Relaxed structures: amorphous Al56Sc28La16 oxide

A learned potential made each cell by melting and quenching, and DFT then relaxed it at 0 K.

A cell of the glass, with its volume free (Al23La6O60Sc11), relaxed in r2SCAN+rVV10:
100
Lattice="10.6472 0 0 0 10.6472 0 0 0 10.6472" pbc="T T T"
O 7.181 0.807 0.184
O 2.181 1.108 0.344
O 10.08 1.794 0.311
Al 0.897 5.724 0.307
O 8.645 8.597 0.39
Sc 2.878 3.028 0.489
O 0.328 9.893 0.682
Al 3.695 0.322 0.814
O 10.534 7.175 0.789
Sc 1.959 8.312 0.758
Sc 8.149 2.466 0.92
O 4.598 1.731 1.243
Al 0.665 0.928 1.29
O 9.645 4.21 1.301
O 6.698 3.882 1.512
O 6.46 7.072 1.687
Al 10.072 8.74 1.687
O 3.277 9.524 1.686
La 7.021 9.563 1.7
O 3.93 4.162 1.963
Al 5.284 3.054 2.097
O 1.408 5.444 2.078
O 3.793 6.89 2.213
O 1.258 2.638 2.52
Al 0.295 4.089 2.499
Al 3.037 5.43 2.724
O 1.061 8.406 2.725
O 8.353 1.81 2.811
La 8.123 5.689 2.765
O 8.952 9.422 2.878
O 0.876 0.296 3.003
Al 5.291 7.247 3.014
Al 2.327 9.725 3.226
O 3.296 0.634 3.495
O 5.764 8.838 3.616
O 5.637 2.455 3.712
Al 1.818 1.591 3.91
O 10.306 4.776 3.957
Al 7.382 2.49 4.09
O 6.012 6.223 4.306
O 2.839 5.44 4.455
O 8.786 7.097 4.513
Al 4.378 1.534 4.555
La 0.993 6.977 4.627
La 9.533 0.178 4.707
O 7.827 4.124 4.651
O 2.972 2.65 4.825
O 2.769 8.995 4.808
Sc 6.944 8.013 5.08
O 7.6 1.357 5.338
O 1.274 0.784 5.5
Al 9.503 4.39 5.513
Al 3.227 4.2 5.596
O 4.97 0.399 5.712
O 0.188 8.871 5.903
Al 4.153 9.473 5.859
O 10.118 2.773 5.962
O 4.855 3.935 6.144
Sc 6.516 5.033 6.104
O 8.097 9.381 6.066
O 10.332 5.784 6.403
O 5.451 8.485 6.445
Al 1.476 9.917 6.485
Sc 9.288 7.684 6.623
Sc 6.879 0.327 6.835
O 7.37 6.78 6.813
O 2.232 4.058 7.022
O 8.32 4.227 7.139
Sc 1.367 2.144 7.169
O 3.082 9.66 7.256
Al 9.182 2.695 7.546
O 2.031 6.898 7.477
O 8.663 1.063 7.729
Sc 0.947 5.339 7.915
O 0.98 0.167 8.023
Sc 4.611 3.126 8.099
O 3.057 1.712 8.202
O 5.961 1.667 8.207
Sc 6.325 7.911 8.166
O 6.03 4.749 8.316
O 0.042 3.088 8.441
O 9.556 8.075 8.549
O 6.833 9.776 8.689
Al 2.785 0.01 8.777
Al 7.72 4.789 8.764
Al 2.896 7.611 8.806
O 4.64 7.387 9.055
La 9.539 10.328 9.326
Al 6.047 0.51 9.506
O 8.438 3.438 9.646
O 10.282 5.569 9.577
O 2.345 9.091 9.625
O 7.646 6.322 9.683
O 4.098 3.844 9.887
O 4.405 10.625 9.885
Al 9.235 7.132 10.02
Al 10.217 3.534 10.149
O 2.317 6.585 10.266
O 1.26 3.998 10.589
La 5.214 5.727 10.602

A cell of the glass, with its volume free (Al22La6O60Sc12), relaxed in r2SCAN+rVV10:
100
Lattice="10.5859 0 0 0 10.5859 0 0 0 10.5859" pbc="T T T"
O 3.243 3.681 0.029
O 6.339 7.494 0.084
O 0.577 7.582 0.123
La 8.319 2.171 0.242
Al 5.191 0.001 0.476
O 4.824 1.726 0.661
Al 7.85 8.167 0.684
O 10.197 0.947 0.909
Sc 10.422 5.747 1.09
Sc 10.405 9.611 1.084
O 8.517 6.526 1.178
O 10.027 3.784 1.408
O 4.56 5.886 1.409
La 3.504 8.065 1.422
Al 3.381 4.637 1.519
Sc 6.494 5.854 1.45
O 1.806 9.985 1.544
O 6.978 3.947 1.768
O 1.985 5.632 1.97
O 8.592 8.965 2.104
O 4.922 9.946 2.089
O 7.398 1.613 2.441
Sc 5.426 2.285 2.572
O 1.519 2.014 2.805
Al 0.045 2.983 2.822
O 3.834 3.505 2.776
O 10.472 6.512 2.945
Al 1.576 0.264 3.046
O 6.666 7.012 3.113
Al 7.793 3.348 3.251
Sc 8.687 7.207 3.36
O 3.992 8.038 3.635
O 0.011 10.266 3.55
Al 1.434 5.952 3.665
Al 4.442 9.939 3.841
La 8.274 0.028 3.911
O 9.286 2.632 3.901
O 5.002 1.1 4.105
O 0.635 4.23 4.054
O 2.725 10.326 4.224
Sc 2.645 3.096 4.347
Al 5.464 7.437 4.301
O 6.412 3.299 4.357
O 8.271 5.008 4.359
O 2.711 5.155 4.799
O 1.466 7.293 4.902
O 8.839 8.33 5.002
O 5.777 9.124 4.977
Al 9.784 4.454 5.126
O 5.446 5.888 5.237
Al 5.684 2.031 5.569
Al 6.897 4.798 5.563
La 0.836 9.414 5.582
O 4.252 3.222 5.794
Al 4.092 4.961 5.827
O 7.172 0.882 5.852
O 1.983 2.015 5.941
O 10.115 5.891 6.224
O 10.155 0.94 6.528
O 9.613 3.399 6.541
Sc 1.593 6.165 6.492
O 4.832 0.74 6.699
O 6.775 3.372 6.741
Al 5.689 9.746 6.667
Sc 8.668 7.485 6.835
Al 0.579 2.481 6.911
O 7.304 5.924 6.994
Al 3.207 1.306 7.055
Sc 8.334 1.85 7.069
O 1.261 4.19 7.282
O 3.502 5.62 7.351
O 4.447 8.66 7.418
O 2.152 10.486 7.423
O 9.907 9.136 7.552
O 7.032 9.046 7.708
O 1.38 7.56 8.082
Al 10.476 0.248 8.219
Sc 9.946 4.906 8.191
Al 6.784 3.811 8.454
O 0.607 1.923 8.638
O 3.48 2.287 8.56
O 9.443 6.762 8.641
La 5.501 6.89 8.552
Sc 2.925 9.086 8.594
O 8.741 0.712 8.729
Sc 2.722 4.214 8.67
O 8.442 3.895 9.03
Al 10.347 8.268 9.077
Al 7.753 9.892 9.089
O 6.396 2.244 9.193
O 5.323 4.515 9.167
Al 1.69 6.738 9.644
O 0.7 9.88 9.566
O 1.036 5.135 9.667
Al 4.787 2.792 9.798
O 3.336 7.219 9.755
O 8.91 8.9 10.052
O 3.792 10.031 10.126
O 6.793 10.256 10.491
La 1.905 1.293 10.556

A cell of the glass, with its volume free (Al22La7O60Sc11), relaxed in r2SCAN+rVV10:
100
Lattice="10.8191 0 0 0 10.8191 0 0 0 10.8191" pbc="T T T"
Al 4.098 9.338 0.018
O 2.446 2.666 0.099
Sc 0.877 8.596 0.077
O 5.129 2.618 0.197
O 5.239 10.65 0.181
O 10.413 2.548 0.266
Al 3.962 4.026 0.296
O 5.615 5.079 0.347
O 2.866 5.415 0.301
O 7.42 7.267 0.415
Al 1.099 5.787 0.501
O 2.446 9.941 0.494
O 4.62 7.966 0.943
Al 5.876 6.742 1.052
Al 8.853 8.387 1.072
Al 1.063 2.819 1.182
O 7.848 9.8 1.242
La 9.254 0.795 1.373
O 10.422 9.487 1.37
O 1.242 7.184 1.639
O 0.88 4.479 1.86
Al 2.275 0.135 2.018
Al 4.786 2.19 1.958
O 1.007 1.375 2.209
O 3.955 3.717 2.151
O 3.868 0.759 2.415
O 6.406 1.864 2.483
La 6.016 10.159 2.467
O 9.111 7.477 2.581
La 3.135 5.777 2.841
O 6.126 6.873 2.836
Sc 0.233 8.403 3.042
O 9.276 2.469 3.322
O 1.79 9.872 3.335
Al 7.766 6.943 3.522
Al 7.59 2.04 3.762
O 7.836 0.299 3.972
La 10.437 4.702 4.023
O 8.133 5.35 4.169
O 3.329 7.546 4.27
O 0.378 7.049 4.472
O 10.01 9.462 4.493
La 10.553 0.813 4.63
O 5.17 9.553 4.604
O 1.969 5.042 4.833
Sc 3.146 9.597 4.809
O 6.915 3.068 4.979
O 7.441 7.784 5.022
Al 6.762 4.771 5.119
Sc 5.3 7.574 5.147
O 5.204 5.557 5.381
O 0.23 3.05 5.806
Sc 2.06 6.935 5.781
Al 10.396 8.309 5.778
O 2.986 0.455 5.976
O 1.285 8.818 6.126
La 7.234 10.195 6.053
O 8.926 1.556 6.34
O 5.767 1.257 6.405
Sc 1.925 3.97 6.533
O 3.822 3.32 6.606
O 10.119 6.74 6.644
O 3.713 8.241 6.611
Al 4.12 1.591 6.696
O 7.176 4.886 6.852
Sc 7.292 2.551 6.978
Sc 8.04 6.863 6.95
O 9.164 9.071 7.046
O 6.301 8.024 7.217
Al 10.505 2.156 7.324
O 0.169 0.42 7.364
Sc 5.107 4.648 7.61
O 1.902 5.759 7.588
La 2.275 10.05 7.895
Al 4.765 7.963 8.004
O 1.24 2.759 8.152
O 7.174 0.699 8.336
Al 10.02 10.022 8.253
O 3.733 1.325 8.525
O 9.298 2.76 8.577
O 4.464 6.351 8.571
Sc 10.785 6.742 8.59
O 6.22 3.322 8.739
O 8.72 6.414 8.694
O 0.396 8.894 8.867
O 4.1 9.106 9.114
Al 2.636 2.605 9.176
O 3.581 4.112 9.158
Al 2.879 5.827 9.229
Al 8.449 1.321 9.303
Sc 5.608 1.142 9.612
O 9.496 0.029 9.7
O 1.661 6.999 9.843
Al 9.75 3.731 10.031
O 0.064 5.059 9.984
Al 8.538 6.269 10.377
Al 6.667 3.645 10.513
O 7.58 1.998 10.649
O 8.269 4.539 10.636
O 9.894 7.379 10.756

A cell of the glass, with its volume free (Al23La6O60Sc11), relaxed in r2SCAN+rVV10:
100
Lattice="10.6544 0 0 0 10.6544 0 0 0 10.6544" pbc="T T T"
O 2.357 6.356 0.116
La 10.59 6.675 0.301
O 10.033 1.245 0.424
Sc 7.121 4.329 0.384
Al 3.625 10.524 0.423
Al 0.393 10.338 0.558
O 0.066 4.064 0.734
O 8.557 5.673 0.717
O 6.795 9.366 0.715
O 6.851 2.223 0.823
Sc 8.133 0.429 1.005
Al 3.711 7.195 0.968
O 3.348 8.943 1.064
O 9.477 9.575 1.129
O 4.101 1.09 1.549
O 5.393 6.831 1.55
O 2.167 2.991 1.693
Al 6.315 8.306 2.019
O 1.241 10.048 2.132
Al 0.378 3.437 2.367
O 4.301 4.464 2.352
O 6.847 4.554 2.408
O 10.435 6.773 2.649
O 2.822 7.128 2.642
Sc 2.333 1.122 2.808
La 5.69 2.294 2.844
Al 5.489 5.63 2.82
Sc 8.719 5.642 2.784
Al 2.49 8.886 2.809
O 7.654 7.584 2.94
Al 2.923 3.816 3.073
O 7.818 0.335 3.224
O 5.262 9.001 3.154
O 0.56 1.897 3.287
La 9.714 9.136 3.33
O 9.611 3.892 3.474
O 1.41 4.472 3.6
O 3.119 10.208 3.998
O 3.368 2.486 4.127
Sc 1.445 6.493 4.082
O 1.302 8.472 4.23
O 5.588 6.333 4.401
O 8.065 5.675 4.749
Al 7.203 7.217 4.661
Al 4.763 9.525 4.684
O 6.975 2.474 4.821
Al 7.225 0.717 4.88
Sc 0.72 2.935 5.031
O 5.478 0.42 5.059
Sc 8.366 3.788 5.163
O 3.143 6.103 5.334
O 8.54 8.212 5.384
O 10.404 9.912 5.595
O 6.166 8.35 5.701
Sc 1.903 9.732 5.74
Al 4.64 7.063 5.752
O 1.43 1.229 5.851
O 0.111 6.545 5.869
O 9.626 2.297 6.034
O 3.734 8.66 5.972
Al 10.097 8.139 6.274
Al 10.433 0.791 6.421
O 7.783 0.116 6.47
La 4.004 1.614 6.495
O 1.365 4.216 6.462
Al 2.962 5.028 6.673
Al 7.547 8.987 6.808
O 4.194 3.843 6.851
O 7.848 4.033 7.161
Al 0.638 5.64 7.279
O 5.134 6.296 7.321
O 0.91 8.579 7.33
O 2.563 0.006 7.74
Sc 5.869 4.254 7.848
O 9.068 8.537 7.752
Sc 8.07 1.674 7.932
O 6.11 2.165 7.9
O 2.247 5.98 8.012
O 10.131 0.489 8.131
O 6.565 8.609 8.353
Al 8.594 4.827 8.545
Al 10.393 9.423 8.456
O 10.124 5.615 8.565
La 2.808 8.295 8.747
Al 5.92 6.994 8.755
Al 2.079 1.226 8.965
O 3.595 2.133 9.082
O 7.114 5.694 9.051
O 1.044 2.653 9.211
O 7.407 0.495 9.514
O 8.715 3.287 9.491
Al 6.373 9.706 9.715
Sc 5.514 1.84 9.808
O 4.782 10.449 9.757
O 5.374 3.94 9.886
O 4.647 7.398 9.868
O 0.5 8.957 9.947
Al 10.281 2.781 10.242
La 2.786 4.079 10.284
O 1.998 0.313 10.468
